Relaxed structures from a DFT study of As on Ag's site at the top of the slip by 1/6[11-2] on (111) in Ag (Fm-3m)

They can include metastable forms and reference structures, such as a clean host or a free molecule. Learned potentials proposed many of the starting structures, and made any amorphous part.

A guest at one site (Ag107As), relaxed in r2SCAN with the slip held:
108
Lattice="8.7081 -5.0276 0 0 10.0552 0 0.7547 0.4357 21.4072" pbc="T T T"
Ag 5.803 -1.675 1.145
Ag 8.707 -1.676 1.142
Ag 1.453 0.839 1.138
Ag 4.355 0.839 1.14
Ag 7.255 0.837 1.145
Ag 2.904 3.352 1.14
Ag 5.808 3.353 1.148
Ag 8.709 3.352 1.141
Ag 1.451 5.863 1.145
Ag 4.352 5.865 1.145
Ag 7.257 5.867 1.141
Ag 2.902 8.379 1.142
Ag 8.709 -3.353 3.509
Ag 4.352 -0.838 3.514
Ag 7.255 -0.836 3.51
Ag 2.905 1.677 3.507
Ag 5.807 1.676 3.511
Ag 8.706 1.673 3.508
Ag 1.45 4.188 3.514
Ag 4.355 4.191 3.511
Ag 7.26 4.192 3.515
Ag 2.903 6.701 3.51
Ag 5.802 6.703 3.508
Ag 1.451 9.219 3.509
Ag 7.247 -2.509 5.872
Ag 2.91 0 5.87
Ag 5.803 0.001 5.884
Ag 8.705 -0.003 5.882
Ag 1.456 2.52 5.87
Ag 4.364 2.52 5.876
Ag 7.259 2.513 5.882
Ag 2.902 5.025 5.884
Ag 5.806 5.03 5.882
Ag 8.705 5.026 5.879
Ag 1.45 7.531 5.872
Ag 4.35 7.54 5.882
Ag 8.705 -1.665 8.249
As 1.438 0.83 8.245
Ag 2.91 8.371 8.249
Ag 5.81 -1.674 8.256
Ag 4.364 0.842 8.262
Ag 7.262 0.838 8.256
Ag 8.697 3.344 8.261
Ag 2.911 3.358 8.262
Ag 5.804 3.351 8.257
Ag 1.455 5.868 8.256
Ag 4.356 5.87 8.256
Ag 7.244 5.86 8.261
Ag 6.555 -2.918 10.699
Ag 2.201 -0.393 10.687
Ag 5.112 -0.401 10.702
Ag 8.017 -0.412 10.698
Ag 0.76 2.103 10.687
Ag 3.691 2.131 10.729
Ag 6.563 2.105 10.696
Ag 2.209 4.628 10.702
Ag 5.105 4.631 10.696
Ag 7.982 4.608 10.732
Ag 0.75 7.136 10.699
Ag 3.651 7.149 10.698
Ag 5.11 -2.076 13.071
Ag 8.015 -2.084 13.059
Ag 0.753 0.435 13.067
Ag 3.654 0.433 13.068
Ag 6.564 0.434 13.071
Ag 2.202 2.948 13.068
Ag 8.011 2.944 13.077
Ag 5.115 2.953 13.085
Ag 0.757 5.463 13.071
Ag 3.658 5.467 13.071
Ag 6.555 5.466 13.077
Ag 2.203 7.983 13.059
Ag 8.012 -3.754 15.439
Ag 3.658 -1.24 15.437
Ag 6.563 -1.242 15.434
Ag 2.205 1.273 15.439
Ag 5.108 1.27 15.44
Ag 8.012 1.272 15.438
Ag 0.755 3.788 15.437
Ag 3.654 3.789 15.44
Ag 6.56 3.788 15.445
Ag 2.206 6.305 15.434
Ag 5.108 6.302 15.438
Ag 0.755 8.816 15.439
Ag 6.559 -2.918 17.81
Ag 2.207 -0.405 17.811
Ag 5.113 -0.405 17.807
Ag 8.011 -0.4 17.806
Ag 0.753 2.113 17.811
Ag 3.658 2.112 17.809
Ag 6.562 2.109 17.809
Ag 2.206 4.63 17.807
Ag 5.107 4.628 17.809
Ag 8.01 4.625 17.814
Ag 0.752 7.139 17.81
Ag 3.66 7.138 17.806
Ag 5.107 -2.082 20.18
Ag 8.009 -2.076 20.179
Ag 0.754 0.436 20.179
Ag 3.661 0.435 20.175
Ag 6.563 0.436 20.18
Ag 8.01 2.947 20.182
Ag 2.207 2.953 20.175
Ag 5.111 2.951 20.179
Ag 0.751 5.464 20.18
Ag 3.659 5.466 20.18
Ag 6.557 5.464 20.182
Ag 2.207 7.974 20.179

A guest at one site (Ag107As), relaxed in r2SCAN with the slip held:
108
Lattice="8.7081 -5.0276 0 0 10.0552 0 0.7547 0.4357 21.4072" pbc="T T T"
Ag 5.806 -1.679 1.14
Ag 8.705 -1.676 1.138
Ag 1.453 0.839 1.14
Ag 4.355 0.838 1.136
Ag 7.255 0.838 1.142
Ag 2.903 3.352 1.136
Ag 5.807 3.352 1.137
Ag 8.711 3.351 1.14
Ag 1.449 5.868 1.14
Ag 4.353 5.864 1.142
Ag 7.258 5.868 1.14
Ag 2.901 8.376 1.138
Ag 8.711 -3.349 3.511
Ag 4.354 -0.849 3.501
Ag 7.253 -0.839 3.512
Ag 2.898 1.673 3.499
Ag 5.811 1.673 3.499
Ag 8.706 1.678 3.513
Ag 1.442 4.195 3.501
Ag 4.355 4.196 3.499
Ag 7.266 4.195 3.502
Ag 2.9 6.701 3.512
Ag 5.806 6.701 3.513
Ag 1.455 9.218 3.511
Ag 7.257 -2.514 5.884
Ag 2.898 -0.01 5.884
Ag 5.811 -0.009 5.884
Ag 8.708 0 5.885
Ag 1.44 2.515 5.884
As 4.355 2.514 5.886
Ag 7.267 2.513 5.886
Ag 2.898 5.037 5.884
Ag 5.81 5.037 5.886
Ag 8.708 5.027 5.883
Ag 1.451 7.542 5.884
Ag 4.354 7.541 5.885
Ag 5.809 -1.672 8.257
Ag 8.71 -1.677 8.258
Ag 1.44 0.831 8.268
Ag 4.353 0.831 8.272
Ag 7.267 0.833 8.27
Ag 8.705 3.35 8.258
Ag 2.896 3.355 8.272
Ag 5.808 3.353 8.275
Ag 1.456 5.866 8.257
Ag 4.355 5.877 8.27
Ag 7.254 5.864 8.258
Ag 2.903 8.382 8.258
Ag 6.562 -2.914 10.698
Ag 2.206 -0.402 10.697
Ag 5.108 -0.402 10.697
Ag 8.013 -0.404 10.704
Ag 0.754 2.111 10.697
Ag 3.657 2.111 10.701
Ag 6.559 2.111 10.703
Ag 2.206 4.625 10.697
Ag 5.107 4.625 10.703
Ag 8.01 4.625 10.697
Ag 0.757 7.139 10.698
Ag 3.657 7.142 10.704
Ag 5.11 -2.077 13.066
Ag 8.012 -2.078 13.066
Ag 0.754 0.435 13.066
Ag 3.656 0.436 13.069
Ag 6.56 0.436 13.069
Ag 2.205 2.948 13.069
Ag 5.107 2.949 13.072
Ag 8.012 2.949 13.069
Ag 0.757 5.464 13.066
Ag 3.658 5.464 13.069
Ag 6.56 5.464 13.069
Ag 2.206 7.978 13.066
Ag 8.011 -3.751 15.437
Ag 3.655 -1.242 15.438
Ag 6.563 -1.242 15.436
Ag 2.204 1.273 15.441
Ag 5.109 1.271 15.441
Ag 8.015 1.273 15.437
Ag 0.752 3.786 15.438
Ag 3.655 3.789 15.441
Ag 6.56 3.788 15.439
Ag 2.206 6.305 15.436
Ag 5.11 6.305 15.437
Ag 0.757 8.813 15.437
Ag 6.562 -2.914 17.809
Ag 2.205 -0.405 17.81
Ag 5.109 -0.405 17.808
Ag 8.011 -0.405 17.809
Ag 0.751 2.112 17.81
Ag 3.656 2.111 17.808
Ag 6.563 2.111 17.805
Ag 2.204 4.628 17.808
Ag 5.109 4.629 17.805
Ag 8.013 4.626 17.807
Ag 0.758 7.14 17.809
Ag 3.655 7.14 17.809
Ag 5.109 -2.08 20.181
Ag 8.01 -2.079 20.181
Ag 0.756 0.437 20.182
Ag 3.659 0.435 20.177
Ag 6.56 0.434 20.177
Ag 2.206 2.951 20.177
Ag 5.11 2.95 20.174
Ag 8.012 2.95 20.177
Ag 0.753 5.464 20.181
Ag 3.656 5.464 20.177
Ag 6.561 5.464 20.177
Ag 2.205 7.976 20.181

A guest at one site (Ag107As), relaxed in r2SCAN with the slip held:
108
Lattice="8.7081 -5.0276 0 0 10.0552 0 0.7547 0.4357 21.4072" pbc="T T T"
Ag 5.802 -1.676 1.142
Ag 8.699 -1.67 1.13
Ag 1.446 0.835 1.127
Ag 4.36 0.835 1.128
Ag 7.255 0.84 1.142
Ag 2.903 3.358 1.128
Ag 5.815 3.357 1.131
Ag 8.711 3.353 1.141
Ag 1.449 5.863 1.142
Ag 4.354 5.863 1.142
Ag 7.259 5.868 1.141
Ag 2.903 8.369 1.13
Ag 8.697 -3.351 3.513
Ag 4.359 -0.847 3.514
Ag 7.257 -0.838 3.514
As 2.902 1.676 3.515
Ag 5.816 1.675 3.515
Ag 8.708 1.676 3.514
Ag 1.446 4.199 3.514
Ag 4.359 4.199 3.515
Ag 7.257 4.19 3.514
Ag 2.903 6.703 3.514
Ag 5.806 6.703 3.514
Ag 1.446 9.208 3.513
Ag 7.259 -2.516 5.886
Ag 2.902 -0.006 5.9
Ag 5.815 -0.006 5.898
Ag 8.711 0.001 5.886
Ag 1.446 2.517 5.9
Ag 4.359 2.517 5.901
Ag 7.254 2.512 5.887
Ag 2.902 5.039 5.898
Ag 5.802 5.027 5.887
Ag 8.699 5.022 5.897
Ag 1.451 7.544 5.886
Ag 4.356 7.544 5.886
Ag 5.808 -1.678 8.26
Ag 8.709 -1.676 8.257
Ag 1.45 0.837 8.262
Ag 4.354 0.837 8.264
Ag 7.26 0.838 8.261
Ag 8.707 3.349 8.259
Ag 2.902 3.352 8.264
Ag 5.804 3.351 8.26
Ag 1.451 5.869 8.26
Ag 4.356 5.868 8.261
Ag 7.254 5.866 8.259
Ag 2.903 8.38 8.257
Ag 6.56 -2.916 10.694
Ag 2.204 -0.403 10.697
Ag 5.11 -0.402 10.698
Ag 8.013 -0.403 10.694
Ag 0.753 2.11 10.697
Ag 3.656 2.111 10.7
Ag 6.56 2.111 10.697
Ag 2.207 4.626 10.698
Ag 5.108 4.625 10.697
Ag 8.011 4.625 10.695
Ag 0.755 7.139 10.694
Ag 3.658 7.141 10.694
Ag 5.112 -2.08 13.065
Ag 8.009 -2.079 13.068
Ag 0.753 0.435 13.07
Ag 3.657 0.433 13.07
Ag 6.563 0.435 13.066
Ag 5.109 2.95 13.068
Ag 8.013 2.948 13.066
Ag 2.204 2.951 13.07
Ag 0.755 5.467 13.065
Ag 3.658 5.467 13.066
Ag 6.559 5.466 13.066
Ag 2.204 7.976 13.068
Ag 8.008 -3.753 15.439
Ag 3.658 -1.243 15.437
Ag 6.56 -1.243 15.438
Ag 2.205 1.273 15.437
Ag 5.112 1.273 15.434
Ag 8.014 1.274 15.437
Ag 0.752 3.79 15.437
Ag 3.658 3.791 15.434
Ag 6.561 3.788 15.436
Ag 2.203 6.302 15.438
Ag 5.111 6.303 15.437
Ag 0.754 8.812 15.439
Ag 6.559 -2.917 17.81
Ag 2.207 -0.403 17.806
Ag 5.108 -0.403 17.806
Ag 8.01 -0.401 17.811
Ag 0.754 2.113 17.806
Ag 3.659 2.112 17.803
Ag 6.561 2.113 17.806
Ag 2.205 4.626 17.806
Ag 5.11 4.626 17.806
Ag 8.013 4.626 17.811
Ag 0.754 7.138 17.81
Ag 3.657 7.137 17.811
Ag 5.11 -2.081 20.176
Ag 8.008 -2.078 20.175
Ag 0.757 0.437 20.176
Ag 3.658 0.436 20.172
Ag 6.558 0.436 20.179
Ag 8.014 2.949 20.177
Ag 2.207 2.95 20.172
Ag 5.11 2.95 20.173
Ag 0.752 5.466 20.176
Ag 3.657 5.462 20.179
Ag 6.561 5.466 20.177
Ag 2.205 7.974 20.175

A guest at one site (Ag107As), relaxed in r2SCAN with the slip held:
108
Lattice="8.7081 -5.0276 0 0 10.0552 0 0.7547 0.4357 21.4072" pbc="T T T"
Ag 5.805 -1.676 1.143
Ag 8.703 -1.667 1.143
As 1.452 0.838 1.143
Ag 4.365 0.837 1.144
Ag 7.257 0.838 1.143
Ag 8.703 3.342 1.142
Ag 2.907 3.362 1.144
Ag 5.805 3.352 1.144
Ag 1.451 5.866 1.143
Ag 4.354 5.865 1.143
Ag 7.246 5.866 1.142
Ag 2.908 8.37 1.143
Ag 8.703 -3.349 3.529
Ag 4.363 -0.844 3.527
Ag 7.26 -0.837 3.515
Ag 2.908 1.679 3.53
Ag 5.803 1.674 3.517
Ag 8.707 1.679 3.515
Ag 1.451 4.2 3.527
Ag 4.351 4.189 3.517
Ag 7.247 4.184 3.527
Ag 2.905 6.706 3.515
Ag 5.807 6.702 3.515
Ag 1.451 9.211 3.529
Ag 7.259 -2.514 5.886
Ag 2.902 0 5.893
Ag 5.809 0 5.889
Ag 8.707 0.003 5.888
Ag 1.451 2.513 5.893
Ag 4.352 2.513 5.888
Ag 7.255 2.512 5.888
Ag 2.904 5.031 5.889
Ag 5.803 5.028 5.888
Ag 8.707 5.027 5.891
Ag 1.452 7.543 5.886
Ag 4.356 7.539 5.888
Ag 5.807 -1.677 8.253
Ag 8.708 -1.674 8.259
Ag 1.45 0.837 8.263
Ag 4.354 0.836 8.258
Ag 7.258 0.838 8.255
Ag 2.901 3.353 8.258
Ag 5.804 3.351 8.255
Ag 8.706 3.351 8.258
Ag 1.452 5.868 8.253
Ag 4.355 5.867 8.255
Ag 7.256 5.864 8.258
Ag 2.905 8.379 8.259
Ag 6.557 -2.917 10.695
Ag 2.206 -0.405 10.7
Ag 5.112 -0.403 10.694
Ag 8.011 -0.399 10.695
Ag 0.752 2.113 10.7
Ag 3.658 2.112 10.695
Ag 6.562 2.11 10.694
Ag 2.207 4.628 10.694
Ag 5.108 4.628 10.694
Ag 8.01 4.624 10.699
Ag 0.752 7.137 10.695
Ag 3.66 7.137 10.695
Ag 5.108 -2.081 13.067
Ag 8.009 -2.076 13.066
Ag 0.754 0.435 13.067
Ag 3.661 0.435 13.063
Ag 6.563 0.436 13.067
Ag 8.011 2.946 13.068
Ag 2.207 2.953 13.063
Ag 5.11 2.95 13.065
Ag 0.752 5.465 13.067
Ag 3.659 5.465 13.067
Ag 6.557 5.464 13.068
Ag 2.207 7.974 13.066
Ag 8.011 -3.752 15.435
Ag 3.657 -1.241 15.435
Ag 6.558 -1.239 15.44
Ag 2.208 1.275 15.432
Ag 5.11 1.275 15.435
Ag 8.01 1.273 15.439
Ag 0.753 3.788 15.435
Ag 3.659 3.788 15.435
Ag 6.561 3.788 15.44
Ag 2.206 6.299 15.44
Ag 5.107 6.301 15.439
Ag 0.756 8.814 15.435
Ag 6.557 -2.916 17.804
Ag 2.207 -0.402 17.801
Ag 5.107 -0.402 17.808
Ag 8.009 -0.4 17.806
Ag 0.755 2.112 17.801
Ag 3.658 2.112 17.802
Ag 6.563 2.112 17.806
Ag 2.206 4.624 17.808
Ag 5.11 4.628 17.806
Ag 8.013 4.626 17.806
Ag 0.753 7.137 17.804
Ag 3.658 7.136 17.806
Ag 5.105 -2.079 20.178
Ag 8.002 -2.073 20.167
Ag 0.75 0.433 20.164
Ag 3.663 0.433 20.164
Ag 6.558 0.438 20.179
Ag 2.207 2.956 20.164
Ag 5.118 2.955 20.167
Ag 8.015 2.951 20.177
Ag 0.753 5.461 20.178
Ag 3.658 5.461 20.179
Ag 6.563 5.466 20.177
Ag 2.206 7.966 20.167

A guest at one site (Ag107As), relaxed in r2SCAN with the slip held:
108
Lattice="8.7081 -5.0276 0 0 10.0552 0 0.7547 0.4357 21.4072" pbc="T T T"
Ag 5.809 -1.675 1.145
Ag 4.352 0.836 1.145
Ag 7.256 0.841 1.144
Ag 2.9 3.351 1.145
Ag 1.453 5.868 1.145
Ag 4.356 5.864 1.144
Ag 8.708 -1.665 1.156
Ag 1.456 0.841 1.159
Ag 5.796 3.346 1.155
Ag 8.708 3.346 1.158
Ag 7.251 5.868 1.158
Ag 2.912 8.374 1.156
Ag 8.707 -3.352 3.522
Ag 4.357 -0.838 3.519
Ag 7.256 -0.835 3.517
Ag 2.901 1.675 3.517
Ag 5.804 1.674 3.517
Ag 8.709 1.678 3.515
Ag 1.453 4.192 3.519
Ag 4.351 4.19 3.517
Ag 7.256 4.189 3.521
Ag 2.905 6.701 3.517
Ag 5.807 6.703 3.515
Ag 1.451 9.217 3.522
Ag 7.257 -2.513 5.887
Ag 2.903 -0.002 5.887
Ag 5.807 0 5.884
Ag 8.708 0.002 5.883
Ag 1.45 2.515 5.887
Ag 4.353 2.513 5.883
Ag 7.256 2.513 5.887
Ag 2.904 5.029 5.884
Ag 5.804 5.027 5.887
Ag 8.707 5.027 5.891
Ag 1.452 7.541 5.887
Ag 4.356 7.541 5.883
Ag 5.806 -1.673 8.255
Ag 8.707 -1.673 8.256
Ag 1.453 0.839 8.256
Ag 4.357 0.837 8.255
Ag 7.254 0.836 8.256
Ag 8.708 3.349 8.26
Ag 2.903 3.355 8.255
Ag 5.804 3.351 8.259
Ag 1.454 5.864 8.255
Ag 4.351 5.864 8.256
Ag 7.254 5.866 8.26
Ag 2.905 8.377 8.256
Ag 6.558 -2.914 10.696
Ag 2.209 -0.403 10.692
Ag 5.112 -0.401 10.695
Ag 8.008 -0.401 10.696
Ag 0.755 2.114 10.692
Ag 3.659 2.112 10.693
Ag 6.559 2.108 10.696
Ag 2.209 4.628 10.695
Ag 5.105 4.627 10.696
Ag 8.01 4.625 10.696
Ag 0.756 7.136 10.696
Ag 3.657 7.136 10.696
Ag 5.107 -2.077 13.069
Ag 8.01 -2.078 13.065
Ag 0.756 0.437 13.061
Ag 3.658 0.437 13.064
Ag 6.559 0.435 13.068
Ag 2.207 2.95 13.064
Ag 8.013 2.948 13.064
Ag 5.11 2.95 13.069
Ag 0.755 5.461 13.069
Ag 3.656 5.463 13.068
Ag 6.56 5.465 13.064
Ag 2.206 7.976 13.065
Ag 8.012 -3.754 15.43
Ag 3.656 -1.24 15.437
Ag 6.558 -1.238 15.435
Ag 2.207 1.274 15.431
Ag 5.111 1.274 15.434
Ag 8.01 1.271 15.433
Ag 0.754 3.786 15.437
Ag 3.659 3.79 15.434
Ag 6.562 3.789 15.434
Ag 2.207 6.298 15.435
Ag 5.106 6.301 15.433
Ag 0.755 8.816 15.43
Ag 6.551 -2.91 17.796
Ag 2.212 -0.405 17.793
Ag 5.107 -0.4 17.808
Ag 8.009 -0.405 17.807
Ag 0.755 2.118 17.793
Ag 3.667 2.117 17.796
Ag 6.563 2.113 17.806
Ag 2.207 4.623 17.808
Ag 5.111 4.628 17.806
Ag 8.006 4.622 17.793
Ag 0.755 7.128 17.796
Ag 3.654 7.139 17.807
Ag 5.109 -2.078 20.18
Ag 8.006 -2.069 20.18
As 0.755 0.436 20.18
Ag 3.668 0.435 20.18
Ag 6.56 0.436 20.18
Ag 5.109 2.95 20.18
Ag 8.006 2.94 20.179
Ag 2.211 2.959 20.18
Ag 0.755 5.463 20.18
Ag 3.658 5.463 20.18
Ag 6.549 5.464 20.179
Ag 2.211 7.968 20.18
